Relaxed point defects in LaTa7O19 (P-6c2)

Each is one defect in a periodic cell, named by the atoms that it adds and removes. Nearby atoms may have rearranged, and its site needn't be the most stable one. Unless it was free, the lattice is the bulk crystal's, which may come from another functional.

Ta in place of one O atom (La6O113Ta43, charge -3), loosely relaxed in r2SCAN:
162
Lattice="9.3643 5.4065 0 0 10.813 0 0 0 20.0286" pbc="T T T"
Ta 6.231 3.648 0.008
La 3.035 5.36 0.009
Ta 9.268 8.877 0.216
Ta 6.969 7.918 0.831
O 4.83 9.097 1.05
O 2.204 10.284 1.115
O 8.51 10.629 1.111
O 7.839 14.619 1.132
O 1.687 3.769 1.197
O 5.223 4.901 1.169
O 2.53 7.497 1.155
O 5.627 12.931 1.153
O 0.024 10.817 2.515
O 3.136 5.37 2.715
O 6.33 10.808 2.653
Ta 8.606 7.267 2.836
O 6.913 8.377 2.882
Ta 8.407 10.847 3.047
O 3.968 11.192 3.022
O 1.571 1.751 3.055
O 3.88 3.008 3.133
Ta 2.056 3.662 3.137
O 7.071 5.763 3.108
O 0.824 6.068 3.137
O 4.657 7.21 3.084
O 0.858 8.689 3.103
Ta 5.137 9.218 3.085
Ta 1.986 10.603 3.099
Ta 5.411 12.594 3.135
O 7.833 12.716 3.095
Ta 8.211 14.667 3.126
Ta 5.179 5.293 3.157
Ta 2.363 7.238 3.152
O 0.026 3.69 3.25
O 6.218 3.592 3.377
O 3.175 9.025 3.392
O 8.601 7.09 4.942
O 2.067 4.068 5.021
O 4.823 5.186 5.037
O 2.532 6.984 5.043
O 5.287 9.419 4.988
O 1.714 10.613 4.993
O 7.993 10.622 4.969
O 5.615 12.35 5.016
O 8.349 14.885 5.016
O 0.031 3.63 6.679
O 6.228 3.605 6.66
O 3.141 8.995 6.651
Ta 8.544 7.226 6.756
Ta 8.241 10.663 6.838
O 1.555 1.788 6.9
Ta 2.014 3.736 6.897
Ta 5.163 5.309 6.905
O 7.052 5.846 6.944
Ta 2.22 7.215 6.901
O 0.78 8.579 6.945
O 7.049 8.585 6.927
Ta 5.146 9.164 6.866
Ta 2.012 10.641 6.875
O 3.91 11.252 6.924
Ta 5.374 12.623 6.892
O 7.81 12.627 6.934
Ta 8.214 14.58 6.892
O 3.87 3.079 6.96
O 0.759 5.912 6.952
O 4.768 7.223 6.973
O 0.009 0.004 7.335
O 3.133 5.41 7.365
O 6.251 10.818 7.365
O 1.627 3.826 8.872
O 5.249 4.89 8.879
O 2.512 7.507 8.872
O 8.759 7.512 8.879
O 4.74 9.238 8.877
O 2.13 10.309 8.87
O 8.374 10.317 8.873
O 5.632 12.905 8.873
O 7.858 14.637 8.877
Ta 6.242 3.605 10.019
La 3.089 5.395 10.026
La 9.354 5.451 9.993
Ta 3.134 9.023 10.005
Ta 9.334 8.996 9.998
La 6.263 10.798 10.008
O 7.239 4.887 11.148
O 1.504 9.235 11.149
O 0.613 2.092 11.175
O 4.621 3.811 11.151
O 0.993 4.873 11.171
O 3.723 7.506 11.156
O 7.735 9.209 11.153
O 4.114 10.299 11.155
O 6.854 12.898 11.152
O 3.122 5.403 12.671
O 6.229 10.817 12.67
O 9.358 16.207 12.672
O 2.335 3.15 13.1
Ta 4.24 3.728 13.143
Ta 7.344 5.283 13.137
O 5.468 5.897 13.076
O 1.533 7.186 13.08
Ta 3.986 7.222 13.136
O 7.782 7.206 13.098
O 5.451 8.568 13.088
Ta 1.108 9.116 13.118
Ta 4.228 10.655 13.149
O 8.561 11.237 13.119
O 2.355 11.294 13.094
O 4.661 12.608 13.087
Ta 7.103 12.618 13.137
O 8.594 13.91 13.062
Ta 0.859 1.792 13.167
Ta 1.121 5.226 13.179
Ta 7.375 9.173 13.169
O 6.238 3.607 13.358
O 3.101 9.007 13.369
O 9.353 8.993 13.372
O 0.671 1.594 15.05
O 4.144 4.041 15.016
O 1.388 5.15 15.044
O 7.691 5.166 15
O 3.748 6.964 15.009
O 1.02 9.439 15.004
O 4.543 10.591 15.027
O 6.873 12.368 15.017
O 7.257 9.376 15.056
O 6.213 3.618 16.661
O 3.095 8.992 16.656
O 9.338 8.991 16.75
Ta 4.222 3.745 16.908
Ta 7.36 5.265 16.881
O 5.466 5.891 16.923
O 1.471 7.187 16.941
Ta 4.002 7.209 16.892
O 7.782 7.175 16.932
Ta 1.092 9.097 16.88
Ta 4.214 10.648 16.914
Ta 7.045 12.626 16.898
O 8.554 13.932 16.932
Ta 0.861 1.797 16.972
O 2.35 3.129 16.972
Ta 1.071 5.241 16.996
O 5.442 8.561 16.961
Ta 7.366 9.159 16.969
O 8.504 11.229 17.006
O 2.359 11.295 16.983
O 4.69 12.611 16.958
O 3.106 5.413 17.359
O 0 10.778 17.373
O 6.206 10.818 17.409
O 0.627 2.085 18.927
O 4.607 3.838 18.891
O 0.971 4.898 18.884
O 7.206 4.922 18.878
O 3.741 7.463 18.87
O 1.521 9.167 18.858
O 4.104 10.285 18.892
O 6.844 12.958 18.885
O 7.514 8.942 19.014
Ta 3.112 8.981 19.992
La 6.271 10.89 20.024
La 9.356 16.212 20.004

Ta in place of one O atom (La6O113Ta43, charge +2, atomic moments summing to 0.8 μB), loosely relaxed in r2SCAN:
162
Lattice="9.3643 5.4065 0 0 10.813 0 0 0 20.0286" pbc="T T T"
O 1.637 3.797 1.087
O 5.281 4.905 1.137
O 8.729 7.514 1.077
O 2.479 7.566 1.138
O 2.134 10.346 1.142
O 8.389 10.315 1.13
O 4.733 9.241 1.153
O 5.617 12.927 1.158
O 7.855 14.608 1.156
O 3.184 5.6 2.602
O 0.062 10.786 2.623
O 6.126 10.833 2.682
Ta 1.998 3.993 2.964
O 0.809 5.766 2.974
Ta 8.466 7.178 2.961
O 7.143 8.678 2.96
Ta 8.186 10.655 3
O 3.654 11.63 3.049
O 3.909 3.343 3.089
Ta 5.125 5.206 3.122
O 7.081 5.734 3.129
O 4.959 7.19 3.09
Ta 2.145 7.301 3.103
O 0.676 8.472 3.078
Ta 5.18 9.04 3.104
Ta 2.023 10.719 3.144
Ta 5.312 12.664 3.119
Ta 8.193 14.599 3.134
O 7.819 12.569 3.166
O 1.193 2.072 3.33
O 3.137 9.075 3.313
O 6.235 14.378 3.407
Ta 0.192 3.352 4.808
O 2.069 4.128 5.025
O 4.798 5.189 5.013
O 2.431 7.003 4.961
O 5.246 9.429 4.974
O 8.225 10.281 5.019
O 1.658 10.625 4.991
O 5.556 12.336 4.99
O 8.349 14.896 5.018
O 8.567 7.027 5.094
O 3.104 9.028 6.576
O 6.248 14.355 6.625
O 1.681 1.776 6.877
Ta 5.055 5.156 6.886
O 0.827 5.864 6.929
Ta 2.323 7.222 6.876
O 4.563 7.176 6.909
O 0.789 8.568 6.95
O 9.304 8.949 6.866
Ta 5.054 9.152 6.869
Ta 1.981 10.655 6.899
O 3.914 11.243 6.949
Ta 5.378 12.566 6.874
O 7.879 12.62 6.884
Ta 8.251 14.593 6.891
O 3.937 3.162 6.959
Ta 2.037 3.684 6.995
O 6.966 5.741 7.007
O 6.835 8.361 7.03
Ta 8.333 10.791 7.018
Ta 8.267 7.151 7.069
O 6.293 10.765 7.279
O 3.108 5.385 7.406
O 9.351 5.424 7.396
O 4.711 9.242 8.844
O 5.666 12.863 8.842
O 1.63 3.77 8.921
O 5.236 4.847 8.877
O 2.506 7.514 8.856
O 8.672 7.471 8.948
O 2.126 10.299 8.87
O 8.399 10.354 8.888
O 7.858 14.598 8.867
La 3.149 5.418 10.045
Ta 3.115 9.007 10.016
La 6.212 10.797 10.039
Ta 6.245 14.389 10.017
Ta 0.021 3.584 10.097
La 0 10.756 10.055
O 7.752 9.226 11.145
O 0.64 2.089 11.154
O 4.632 3.803 11.16
O 0.996 4.891 11.158
O 7.238 4.857 11.153
O 3.739 7.505 11.156
O 1.511 9.214 11.16
O 4.116 10.286 11.155
O 6.844 12.887 11.159
O 3.123 5.401 12.656
O 0.002 10.808 12.654
O 6.247 10.802 12.654
O 2.35 3.136 13.091
Ta 4.251 3.72 13.139
Ta 7.355 5.251 13.139
O 5.478 5.879 13.075
O 1.546 7.199 13.09
Ta 4.003 7.209 13.14
O 7.789 7.202 13.067
O 5.472 8.546 13.085
Ta 1.125 9.13 13.145
Ta 7.369 9.13 13.141
Ta 4.241 10.655 13.141
O 2.357 11.286 13.086
O 8.6 11.28 13.084
O 4.671 12.602 13.089
Ta 7.122 12.613 13.142
O 8.593 13.948 13.083
Ta 0.888 1.796 13.152
Ta 1.119 5.258 13.153
O 0.004 3.599 13.362
O 3.122 9.007 13.375
O 6.246 14.411 13.379
O 0.631 1.562 15.017
O 4.162 4.071 15.017
O 1.458 5.177 15.019
O 7.688 5.193 15.016
O 3.769 6.975 15.02
O 1.033 9.479 15.017
O 7.286 9.471 15.011
O 4.581 10.586 15.016
O 6.887 12.372 15.02
O 0.01 3.61 16.676
O 6.252 3.617 16.665
O 3.122 9.025 16.665
Ta 0.893 1.806 16.88
O 2.351 3.159 16.947
Ta 4.255 3.738 16.89
Ta 1.127 5.267 16.885
Ta 7.358 5.279 16.891
O 1.55 7.21 16.947
Ta 4.005 7.231 16.891
O 5.473 8.572 16.943
Ta 1.124 9.141 16.889
Ta 7.375 9.159 16.88
Ta 4.247 10.672 16.885
O 2.366 11.308 16.938
O 8.599 11.28 16.947
O 4.675 12.62 16.948
Ta 7.126 12.629 16.892
O 5.485 5.904 16.959
O 7.792 7.223 16.958
O 8.601 13.949 16.954
O 0.005 0.008 17.374
O 3.133 5.421 17.38
O 6.249 10.822 17.381
O 0.639 2.098 18.875
O 4.638 3.839 18.88
O 1.01 4.917 18.884
O 7.251 4.886 18.881
O 3.741 7.539 18.882
O 1.513 9.247 18.876
O 7.75 9.248 18.886
O 4.12 10.325 18.884
O 6.853 12.911 18.884
Ta 0.012 3.602 19.92
Ta 6.248 3.61 20.009
La 3.178 5.471 19.983
Ta 3.115 9.053 20.022
La 0.004 10.773 19.998
La 6.202 10.84 20

Ta in place of one O atom (La6O113Ta43, charge +4, atomic moments summing to 0.8 μB), loosely relaxed in r2SCAN:
162
Lattice="9.3643 5.4065 0 0 10.813 0 0 0 20.0286" pbc="T T T"
La 3.11 5.408 0.027
Ta 3.102 8.993 0.03
Ta 9.358 9.01 0.031
La 6.244 10.799 0.016
Ta 6.258 14.407 0.031
O 1.595 3.827 1.146
O 2.495 7.499 1.141
O 8.736 7.502 1.132
O 2.114 10.288 1.128
O 8.36 10.31 1.14
O 7.862 14.622 1.128
O 5.253 4.868 1.156
O 4.728 9.206 1.158
O 5.63 12.893 1.151
O 3.109 5.392 2.649
O 9.358 5.407 2.605
O 6.241 10.791 2.688
O 6.935 8.363 3.033
O 3.804 11.365 3.033
O 7.936 12.644 3.032
O 1.501 1.814 3.101
O 3.881 3.2 3.101
Ta 1.926 3.771 3.147
O 7.037 5.766 3.092
O 0.83 5.854 3.08
Ta 2.311 7.241 3.137
O 4.613 7.151 3.093
Ta 8.491 7.192 3.118
O 0.814 8.6 3.086
Ta 5.162 9.063 3.11
Ta 1.977 10.654 3.117
Ta 8.295 10.772 3.087
Ta 5.273 12.599 3.106
Ta 8.231 14.592 3.111
Ta 5.105 5.174 3.152
O 3.156 9.036 3.371
O 9.297 9.026 3.353
O 6.242 14.349 3.373
O 2.078 4.067 5.026
O 2.452 6.972 5.026
O 8.679 6.976 5.023
O 5.228 9.408 5.018
O 1.661 10.573 5.003
O 7.905 10.592 4.969
O 5.567 12.342 4.989
O 8.3 14.875 5.008
O 4.833 5.218 5.059
O 0.048 3.623 6.69
O 6.148 3.619 6.716
O 3.108 8.928 6.714
Ta 8.186 10.613 6.81
Ta 5.397 12.575 6.847
Ta 8.139 14.589 6.847
O 1.478 1.737 6.943
Ta 2.072 3.646 6.878
Ta 5.156 5.379 6.915
O 0.633 5.974 6.929
Ta 2.087 7.18 6.856
Ta 8.564 7.233 6.881
O 0.73 8.613 6.93
Ta 5.09 9.193 6.873
Ta 1.971 10.579 6.865
O 3.918 11.149 6.916
O 7.685 12.617 6.893
O 3.819 2.939 6.956
O 7.076 5.826 6.991
O 4.866 7.253 7.042
O 7.09 8.627 6.963
O 3.113 5.422 7.339
O 6.239 10.79 7.424
O 9.329 16.193 7.407
O 1.667 3.852 8.845
O 5.2 4.87 8.948
O 2.411 7.523 8.885
O 2.072 10.325 8.883
O 8.434 10.333 8.894
O 5.573 12.843 8.895
O 7.798 14.537 8.902
O 8.764 7.499 8.954
O 4.712 9.257 8.977
Ta 0.03 3.658 9.921
Ta 3.046 8.987 9.926
La 3.11 5.445 9.989
La 6.299 10.776 9.983
Ta 6.219 14.338 9.953
La 9.286 16.17 9.959
O 1.17 1.98 10.984
O 4.277 3.442 11.131
O 3.898 10.783 11.069
O 1.048 4.828 11.177
O 7.164 4.829 11.172
O 3.712 7.597 11.166
O 7.842 9.173 11.161
O 1.501 9.288 11.182
O 6.796 12.885 11.182
Ta 3.077 12.51 11.571
O 6.291 10.771 12.623
O 3.128 5.433 12.653
O 0.077 10.833 12.686
O 7.822 7.169 13.032
O 4.625 12.58 13.049
O 2.427 3.06 13.06
Ta 7.385 5.21 13.129
Ta 1.108 5.295 13.137
O 5.419 5.818 13.083
O 1.612 7.222 13.069
O 5.435 8.569 13.054
Ta 1.084 9.101 13.14
Ta 7.377 9.085 13.123
O 8.651 11.366 13.066
Ta 7.135 12.603 13.136
O 8.551 13.997 13.065
Ta 0.777 1.824 13.243
Ta 4.319 3.924 13.249
Ta 3.93 7.262 13.151
O 0.019 3.61 13.324
O 3.089 9.151 13.3
Ta 4.411 10.582 13.284
O 6.227 14.401 13.371
O 0.87 1.463 15.021
O 4.092 4.067 15.047
O 1.458 5.164 14.976
O 7.689 5.18 14.982
O 3.768 7.063 15.007
O 1.069 9.439 15.007
O 7.277 9.428 14.963
O 6.838 12.348 14.981
O 4.502 10.653 15.099
O 0.012 3.578 16.551
O 6.229 3.601 16.6
O 3.125 9.025 16.709
Ta 1.124 5.205 16.904
Ta 7.401 5.211 16.906
O 5.482 5.822 16.949
O 1.418 7.157 16.916
Ta 4.092 7.243 16.936
O 7.888 7.176 16.927
O 5.571 8.453 16.943
Ta 1.096 9.03 16.911
Ta 7.406 9.167 16.906
O 8.527 11.196 16.916
Ta 7.048 12.592 16.903
O 8.53 13.953 16.922
Ta 0.846 1.82 16.978
O 2.329 3.222 16.982
Ta 4.26 3.785 16.993
Ta 4.15 10.736 17.025
O 4.712 12.651 16.991
O 2.394 11.432 17.062
O 3.121 5.461 17.367
O 0.042 10.772 17.356
O 6.199 10.782 17.374
O 0.627 2.1 18.896
O 4.624 3.837 18.905
O 0.979 4.87 18.858
O 7.242 4.86 18.86
O 3.755 7.513 18.873
O 1.508 9.19 18.864
O 7.77 9.215 18.858
O 4.114 10.309 18.931
O 6.832 12.906 18.865
La 0.003 10.797 20.018

Ta in place of one O atom (La6O113Ta43, charge +6, atomic moments summing to 0.6 μB), loosely relaxed in r2SCAN:
162
Lattice="9.3643 5.4065 0 0 10.813 0 0 0 20.0286" pbc="T T T"
La 3.111 5.412 0.035
Ta 3.1 8.993 0.041
Ta 9.363 9.013 0.043
La 6.244 10.798 0.014
Ta 6.265 14.404 0.044
O 1.598 3.828 1.143
O 2.489 7.501 1.135
O 8.739 7.503 1.125
O 2.113 10.289 1.124
O 8.367 10.318 1.127
O 5.637 12.892 1.146
O 7.871 14.619 1.12
O 5.261 4.869 1.153
O 4.727 9.205 1.151
O 3.113 5.394 2.648
O 9.361 5.411 2.601
O 6.244 10.79 2.68
O 6.937 8.366 3.027
O 3.809 11.365 3.028
O 7.936 12.645 3.031
O 1.505 1.817 3.102
O 3.885 3.202 3.104
Ta 1.932 3.77 3.149
Ta 5.111 5.18 3.149
O 7.041 5.771 3.089
O 0.832 5.858 3.078
Ta 2.311 7.244 3.13
O 4.616 7.154 3.084
Ta 8.491 7.196 3.113
O 0.815 8.601 3.086
Ta 5.163 9.065 3.106
Ta 1.982 10.66 3.115
Ta 8.3 10.775 3.072
Ta 5.276 12.601 3.102
Ta 8.235 14.591 3.101
O 9.3 9.029 3.344
O 3.158 9.038 3.37
O 6.246 14.353 3.372
O 2.074 4.064 5.033
O 2.464 6.973 5.023
O 8.677 6.997 5.031
O 5.23 9.391 5.028
O 1.671 10.577 5.007
O 7.898 10.581 4.955
O 5.567 12.341 4.987
O 8.306 14.894 4.999
O 4.848 5.234 5.066
O 0.053 3.637 6.743
O 6.155 3.624 6.744
Ta 2.08 7.178 6.836
O 3.11 8.925 6.752
Ta 8.179 10.623 6.78
Ta 5.402 12.576 6.837
Ta 8.148 14.599 6.821
O 1.479 1.743 6.943
Ta 2.084 3.645 6.877
Ta 5.164 5.39 6.913
O 0.627 5.981 6.909
Ta 8.574 7.238 6.878
O 0.734 8.623 6.916
Ta 5.091 9.197 6.873
Ta 1.975 10.583 6.86
O 3.921 11.148 6.92
O 7.681 12.622 6.872
O 3.826 2.941 6.956
O 7.087 5.828 7.002
O 7.1 8.638 6.988
O 4.877 7.26 7.084
O 3.115 5.429 7.355
O 6.24 10.792 7.429
O 9.333 16.199 7.416
O 1.704 3.825 8.879
O 2.367 7.518 8.899
O 2.074 10.353 8.905
O 8.439 10.417 8.906
O 5.558 12.83 8.909
O 7.842 14.503 8.906
O 5.215 4.866 8.97
O 8.803 7.516 8.997
O 4.688 9.29 9.03
Ta 0.009 3.727 9.87
Ta 3.006 8.972 9.91
Ta 6.266 14.335 9.908
La 3.122 5.472 9.964
La 6.295 10.779 9.971
La 9.29 16.166 9.955
O 1.239 1.86 11.088
O 4.228 3.404 11.083
O 1.07 4.777 11.194
O 7.165 4.81 11.174
O 3.703 7.603 11.176
O 7.867 9.186 11.17
O 1.497 9.295 11.202
O 3.86 10.866 11.179
O 6.734 12.881 11.208
Ta 3.13 1.824 11.454
O 6.302 10.774 12.63
O 3.135 5.409 12.656
O 0.07 10.83 12.702
O 2.394 3.007 13.013
O 7.856 7.172 13.045
O 8.673 11.372 13.044
Ta 7.357 5.192 13.13
Ta 1.121 5.29 13.138
O 5.416 5.819 13.096
O 1.629 7.213 13.071
O 5.429 8.588 13.072
Ta 1.063 9.068 13.147
Ta 7.382 9.104 13.133
O 4.437 12.523 13.069
Ta 7.176 12.598 13.135
O 8.542 13.998 13.059
Ta 0.674 1.84 13.243
Ta 3.922 7.246 13.151
Ta 4.292 3.908 13.302
O 3.086 9.19 13.278
Ta 4.471 10.51 13.303
O 6.183 14.365 13.347
O -0.001 3.621 13.383
O 0.911 1.463 14.979
O 1.476 5.155 14.962
O 7.674 5.157 14.965
O 3.762 7.076 14.995
O 1.076 9.437 14.989
O 7.263 9.441 14.954
O 6.826 12.346 14.957
O 4.06 4.078 15.06
O 4.558 10.624 15.092
O 0.01 3.574 16.518
O 6.218 3.594 16.585
O 3.13 9.026 16.69
Ta 1.122 5.2 16.909
Ta 7.397 5.199 16.912
O 5.477 5.812 16.949
O 1.418 7.153 16.898
Ta 4.095 7.242 16.947
O 7.901 7.169 16.903
O 5.581 8.439 16.941
Ta 1.099 9.024 16.916
Ta 7.407 9.163 16.918
O 8.525 11.192 16.902
Ta 7.048 12.588 16.905
O 8.528 13.951 16.905
Ta 0.834 1.825 16.992
O 2.324 3.22 16.978
Ta 4.259 3.777 17.031
Ta 4.138 10.736 17.044
O 2.385 11.428 17.035
O 4.7 12.645 16.979
O 0.041 10.768 17.336
O 3.12 5.459 17.367
O 6.196 10.778 17.367
O 0.976 4.866 18.846
O 7.24 4.852 18.848
O 7.777 9.205 18.848
O 6.829 12.908 18.849
O 0.637 2.099 18.884
O 4.615 3.822 18.917
O 3.756 7.52 18.865
O 1.51 9.188 18.851
O 4.105 10.319 18.927
La 0.005 10.795 20.017

Ta in place of one O atom (La6O113Ta43, charge -2, atomic moments summing to 0.7 μB), loosely relaxed in r2SCAN:
162
Lattice="9.3643 5.4065 0 0 10.813 0 0 0 20.0286" pbc="T T T"
Ta 6.22 3.653 0.008
La 3.036 5.365 0.002
Ta 9.319 8.824 0.185
Ta 6.968 7.908 0.845
O 4.877 9.106 1.052
O 2.216 10.279 1.115
O 8.42 10.49 1.116
O 5.613 12.949 1.148
O 7.833 14.629 1.127
O 1.688 3.768 1.2
O 5.223 4.918 1.159
O 2.553 7.505 1.155
O 0.027 10.821 2.514
O 3.13 5.379 2.718
O 6.312 10.822 2.654
Ta 8.629 7.278 2.849
O 6.941 8.428 2.882
O 3.973 11.185 3.03
O 1.571 1.751 3.064
O 3.882 3 3.134
Ta 2.077 3.658 3.144
O 7.07 5.799 3.063
O 0.78 6.083 3.061
Ta 2.328 7.239 3.146
O 4.679 7.229 3.077
O 0.842 8.684 3.093
Ta 5.121 9.236 3.108
Ta 1.99 10.607 3.1
Ta 8.376 10.811 3.056
Ta 5.432 12.605 3.147
O 7.797 12.71 3.078
Ta 8.208 14.665 3.123
Ta 5.181 5.323 3.156
O 0.041 3.694 3.274
O 6.215 3.616 3.373
O 3.165 9.017 3.391
O 8.596 7.084 4.944
O 2.076 4.072 5.02
O 4.837 5.208 5.035
O 2.499 6.982 5.029
O 5.283 9.431 4.995
O 1.712 10.608 4.991
O 7.974 10.624 4.969
O 5.607 12.361 5.025
O 8.337 14.887 5.011
O 3.137 8.986 6.645
O 0.03 3.636 6.673
O 6.213 3.613 6.67
Ta 8.549 7.229 6.759
Ta 8.228 10.661 6.845
O 1.54 1.784 6.897
Ta 2.014 3.732 6.899
Ta 5.166 5.33 6.91
O 0.743 5.92 6.943
O 7.056 5.853 6.944
Ta 2.2 7.214 6.901
O 0.771 8.585 6.943
O 7.054 8.608 6.932
Ta 5.138 9.175 6.884
Ta 2.007 10.635 6.874
O 3.91 11.237 6.929
Ta 5.367 12.627 6.905
O 7.795 12.631 6.934
Ta 8.2 14.585 6.891
O 3.852 3.057 6.967
O 4.785 7.234 6.977
O 0.004 0.005 7.338
O 3.13 5.413 7.355
O 6.245 10.825 7.385
O 1.622 3.831 8.87
O 5.246 4.897 8.881
O 2.507 7.507 8.868
O 8.758 7.517 8.881
O 4.737 9.237 8.881
O 2.126 10.304 8.87
O 8.378 10.323 8.877
O 5.624 12.907 8.886
O 7.851 14.641 8.879
Ta 6.239 3.609 10.019
La 3.089 5.394 10.033
La 9.356 5.45 9.997
Ta 3.127 9.023 10.006
Ta 9.334 9.003 9.996
La 6.261 10.803 10.024
O 0.612 2.093 11.179
O 4.623 3.822 11.16
O 0.993 4.869 11.177
O 7.238 4.89 11.155
O 3.72 7.507 11.155
O 1.503 9.232 11.152
O 7.741 9.212 11.164
O 4.113 10.3 11.155
O 6.853 12.906 11.156
O 3.123 5.403 12.677
O 6.231 10.818 12.668
O 9.358 16.208 12.674
O 2.336 3.154 13.104
Ta 4.246 3.728 13.143
Ta 7.342 5.292 13.134
O 5.469 5.902 13.076
O 1.536 7.183 13.085
Ta 3.986 7.225 13.134
O 7.776 7.213 13.096
O 5.453 8.573 13.094
Ta 1.106 9.111 13.116
Ta 4.228 10.656 13.143
O 8.562 11.236 13.118
O 2.36 11.305 13.092
O 4.664 12.612 13.087
Ta 7.108 12.619 13.135
O 8.6 13.904 13.065
Ta 0.867 1.794 13.152
Ta 1.124 5.223 13.182
Ta 7.376 9.175 13.167
O 6.244 3.612 13.368
O 3.102 9.012 13.367
O 9.354 8.991 13.382
O 0.651 1.582 15.044
O 4.148 4.05 15.019
O 7.696 5.169 15.003
O 3.75 6.966 15.009
O 1.028 9.436 15.005
O 4.555 10.587 15.021
O 6.872 12.364 15.016
O 1.387 5.146 15.051
O 7.26 9.394 15.069
O 6.216 3.614 16.653
O 3.103 8.982 16.658
O 9.343 8.978 16.763
Ta 0.87 1.777 16.942
Ta 4.222 3.726 16.902
Ta 7.363 5.248 16.876
O 5.48 5.894 16.92
Ta 4.011 7.195 16.886
Ta 1.099 9.083 16.872
Ta 4.224 10.631 16.902
Ta 7.052 12.615 16.891
O 8.554 13.929 16.93
O 2.352 3.113 16.966
Ta 1.072 5.232 16.995
O 1.471 7.177 16.951
O 7.79 7.175 16.965
O 5.45 8.556 16.958
Ta 7.368 9.141 16.958
O 8.514 11.226 17.011
O 2.371 11.289 16.964
O 4.699 12.599 16.955
O 3.108 5.404 17.358
O 0.008 10.766 17.366
O 6.219 10.805 17.415
O 0.638 2.047 18.923
O 4.606 3.841 18.879
O 0.976 4.881 18.891
O 7.217 4.907 18.869
O 3.759 7.464 18.87
O 1.545 9.168 18.856
O 4.116 10.296 18.89
O 6.84 12.964 18.878
O 7.505 8.972 19.064
Ta 3.139 8.983 19.99
La 0.005 10.762 19.992
La 6.25 10.938 20.006

Ta in place of one La atom (La5O114Ta43, charge +2), loosely relaxed in r2SCAN:
162
Lattice="9.3643 5.4065 0 0 10.813 0 0 0 20.0286" pbc="T T T"
Ta 0 3.466 0.001
Ta 6.361 3.672 0.003
La 3.123 5.408 0.004
Ta 3 9.081 0.001
Ta 0.003 10.813 -0.002
O 1.621 3.707 1.103
O 5.345 4.96 1.104
O 8.857 7.07 1.094
O 2.395 7.555 1.102
O 4.553 9.31 1.12
O 8.383 10.098 1.12
O 1.703 10.426 1.089
O 5.784 13.023 1.117
O 8.175 14.945 1.09
O 3.119 5.41 2.542
O 6.237 10.802 2.552
O 3.998 3.248 3.037
O 0.807 5.718 3.039
O 4.566 7.245 3.038
O 6.984 8.612 3.029
O 0.01 10.804 3.003
O 3.976 11.271 3.02
O 7.751 12.544 3.026
O 1.788 1.859 3.086
Ta 1.991 3.798 3.113
Ta 5.088 5.235 3.114
O 6.878 6.011 3.087
Ta 2.273 7.193 3.111
O 0.681 8.299 3.082
Ta 5.029 9.203 3.116
Ta 8.227 10.561 3.12
Ta 5.468 12.656 3.118
Ta 8.37 7.156 3.18
Ta 2.03 10.815 3.181
Ta 8.338 14.483 3.179
O 9.362 8.89 3.267
O 3.012 9.067 3.257
O 6.34 14.466 3.269
O 2.089 4.052 4.99
O 4.819 5.192 4.991
O 2.459 6.984 4.988
O 8.648 6.994 5.029
O 5.146 9.475 4.975
O 7.942 10.534 4.978
O 1.753 10.646 5.03
O 5.623 12.418 4.977
O 8.346 14.801 5.028
O 6.268 14.43 6.649
O 0 3.574 6.653
O 3.092 9.025 6.658
O 3.915 3.167 6.922
Ta 1.992 3.765 6.888
Ta 5.121 5.256 6.891
O 0.787 5.83 6.915
Ta 2.255 7.214 6.887
O 4.664 7.214 6.915
Ta 8.436 7.213 6.921
O 6.989 8.56 6.937
Ta 5.083 9.161 6.884
Ta 8.255 10.638 6.887
Ta 2.04 10.734 6.925
O 3.931 11.286 6.938
Ta 5.4 12.645 6.885
O 7.797 12.582 6.932
Ta 8.267 14.515 6.923
O 1.635 1.823 6.975
O 6.982 5.904 6.974
O 0.739 8.464 6.978
O 0.005 10.81 7.349
O 6.241 10.808 7.335
O 3.121 5.409 7.369
O 1.605 3.84 8.87
O 5.241 4.883 8.87
O 2.52 7.505 8.869
O 8.741 7.503 8.877
O 4.723 9.234 8.855
O 2.132 10.313 8.88
O 8.369 10.291 8.856
O 5.636 12.916 8.857
O 7.86 14.628 8.878
La 0.001 0 10.013
Ta -0.001 3.609 10.014
La 3.122 5.409 10.021
Ta 3.126 9.009 10.014
La 6.242 10.811 10.001
Ta 6.238 14.413 10.015
O 0.629 2.098 11.153
O 4.638 3.829 11.171
O 0.997 4.878 11.17
O 7.238 4.898 11.153
O 3.728 7.512 11.173
O 1.497 9.215 11.15
O 7.755 9.237 11.155
O 4.125 10.285 11.157
O 6.843 12.909 11.156
O 3.124 5.413 12.69
O 0.007 10.811 12.688
O 6.239 10.81 12.651
O 7.712 7.226 13.05
O 2.428 11.372 13.045
O 8.604 13.873 13.049
Ta 0.95 1.799 13.103
O 2.37 3.191 13.099
Ta 4.289 3.763 13.142
Ta 1.116 5.206 13.144
Ta 7.334 5.321 13.105
O 5.434 5.881 13.098
O 1.555 7.163 13.092
Ta 3.965 7.243 13.144
O 5.438 8.585 13.117
Ta 1.076 9.068 13.1
Ta 7.376 9.163 13.138
Ta 4.253 10.655 13.142
O 8.573 11.228 13.11
O 4.727 12.627 13.116
Ta 7.091 12.608 13.14
O 0.001 3.566 13.376
O 6.277 3.624 13.376
O 3.085 9.036 13.366
O 0.727 1.593 14.998
O 7.635 5.232 14.996
O 1.019 9.375 14.995
O 7.276 9.448 15.038
O 4.547 10.598 15.041
O 6.901 12.383 15.038
O 4.211 4.075 15.051
O 1.418 5.137 15.053
O 3.725 7.029 15.054
Ta 0.995 1.759 16.847
O 0.004 3.495 16.76
O 6.341 3.667 16.756
Ta 7.358 5.385 16.845
Ta 1.014 9.055 16.844
O 3.017 9.079 16.77
Ta 4.33 3.817 16.911
Ta 1.134 5.159 16.913
Ta 3.911 7.262 16.913
O 7.588 7.252 16.939
Ta 7.373 9.19 16.916
Ta 4.274 10.654 16.919
O 2.52 11.481 16.944
Ta 7.069 12.596 16.916
O 8.639 13.757 16.938
O 2.378 3.235 17.003
O 5.395 5.862 16.996
O 1.581 7.142 17.008
O 5.372 8.64 16.989
O 0.015 10.813 17.018
O 8.552 11.138 16.991
O 4.817 12.66 16.99
O 3.124 5.419 17.476
O 6.239 10.811 17.486
O 0.51 1.665 18.936
O 4.811 3.911 18.906
O 0.976 4.697 18.91
O 7.674 5.012 18.932
O 3.575 7.621 18.906
O 7.742 9.109 18.924
O 1.183 9.533 18.937
O 4.019 10.366 18.925
O 6.964 12.963 18.924
La 6.241 10.81 20.024
